Relaxed surfaces of MnIn4As5 (I-4)

Miller indices refer to the conventional cell with roughly a = 9.6 Å, c = 6.1 Å. A slab's termination, or an adsorbate's site, needn't be the most stable one. Unless it was free, the lattice is the bulk crystal's, which may come from another functional.

A (120) slab with H added as an adsorbate (20 As, 1 H, 16 In and 4 Mn atoms, net moment 15 μB), relaxed in RPBE with the first 20 atoms held:
41
Lattice="6.1424 0 0 0 21.7745 0 0 0 21.1133" pbc="T T F"
As 4.677 4.326 5.63
As 4.661 0 5.723
As 4.574 8.841 5.737
As 4.771 17.442 5.897
As 4.299 12.979 6.039
In 3.41 6.542 6.415
In 3.348 2.18 6.531
Mn 3.329 10.817 6.546
In 3.377 19.603 6.608
In 3.321 15.402 6.702
In 5.992 4.34 7.995
In 6.029 8.773 7.991
In 5.996 13.066 8.139
Mn 5.967 17.436 8.108
In 6.006 21.757 8.071
As 1.422 6.548 8.183
As 1.56 10.93 8.24
As 1.327 19.467 8.304
As 1.452 2.181 8.409
As 1.274 15.378 8.392
As 4.375 4.24 10.234
As 4.525 17.394 10.219
As 4.392 0.094 10.309
Mn 2.963 2.164 10.428
As 4.681 8.689 10.397
As 4.451 13.034 10.422
In 2.942 6.563 10.486
In 2.927 19.578 10.545
In 2.957 10.775 10.593
In 2.904 15.254 10.617
In 0.304 4.265 11.909
In 0.312 21.712 11.984
Mn 0.245 8.482 12.143
In 0.262 17.392 12.104
In 0.293 13.085 12.178
As 1.729 2.122 12.566
As 1.244 10.631 12.663
As 1.465 6.518 12.788
As 1.594 19.564 12.905
As 1.603 15.243 13
H 5.555 7.55 13.124

A (120) slab with CO added as an adsorbate (20 As, 1 C, 16 In, 4 Mn and 1 O atoms, net moment 12.1 μB), relaxed in RPBE with the first 20 atoms held:
42
Lattice="6.1424 0 0 0 21.7745 0 0 0 21.1133" pbc="T T F"
As 4.677 4.326 5.63
As 4.661 0 5.723
As 4.574 8.841 5.737
As 4.771 17.442 5.897
As 4.299 12.979 6.039
In 3.41 6.542 6.415
In 3.348 2.18 6.531
Mn 3.329 10.817 6.546
In 3.377 19.603 6.608
In 3.321 15.402 6.702
In 5.992 4.34 7.995
In 6.029 8.773 7.991
In 5.996 13.066 8.139
Mn 5.967 17.436 8.108
In 6.006 21.757 8.071
As 1.422 6.548 8.183
As 1.56 10.93 8.24
As 1.327 19.467 8.304
As 1.452 2.181 8.409
As 1.274 15.378 8.392
As 4.352 4.29 10.236
As 4.52 17.397 10.217
As 4.386 0.132 10.304
As 4.706 8.704 10.422
As 4.453 13.014 10.426
Mn 2.921 2.201 10.48
In 2.916 6.588 10.481
In 2.939 19.608 10.541
In 2.904 10.791 10.625
In 2.909 15.244 10.622
In 0.306 0.027 11.996
In 0.231 4.36 11.962
In 0.274 17.399 12.096
Mn 0.112 8.703 12.152
In 0.269 13.015 12.218
As 1.678 2.238 12.652
As 1.289 6.785 12.669
As 1.326 10.582 12.829
As 1.578 19.605 12.884
As 1.589 15.216 12.991
C 5.164 8.63 13.516
O 4.45 8.577 14.445

A (120) slab (20 As, 16 In and 4 Mn atoms, net moment 16 μB), relaxed in RPBE with the first 20 atoms held:
40
Lattice="6.1424 0 0 0 21.7745 0 0 0 21.1133" pbc="T T F"
As 4.677 4.326 5.63
As 4.661 0 5.723
As 4.574 8.841 5.737
As 4.771 17.442 5.897
As 4.299 12.979 6.039
In 3.41 6.542 6.415
In 3.348 2.18 6.531
Mn 3.329 10.817 6.546
In 3.377 19.603 6.608
In 3.321 15.402 6.702
In 5.992 4.34 7.995
In 6.029 8.773 7.991
In 5.996 13.066 8.139
Mn 5.967 17.436 8.108
In 6.006 21.757 8.071
As 1.422 6.548 8.183
As 1.56 10.93 8.24
As 1.327 19.467 8.304
As 1.452 2.181 8.409
As 1.274 15.378 8.392
As 4.347 4.222 10.217
As 4.518 17.419 10.201
As 4.394 0.128 10.305
As 4.634 8.668 10.379
As 4.489 13.051 10.427
Mn 2.897 2.165 10.502
In 2.922 6.529 10.482
In 2.93 19.618 10.545
In 2.963 10.822 10.616
In 2.919 15.261 10.615
In 0.25 4.206 11.913
In 0.298 21.771 12.006
Mn 0.263 8.777 12.071
In 0.27 17.426 12.077
In 0.335 13.074 12.189
As 1.239 6.615 12.591
As 1.693 2.156 12.708
As 1.486 10.766 12.856
As 1.585 19.6 12.891
As 1.603 15.283 12.982
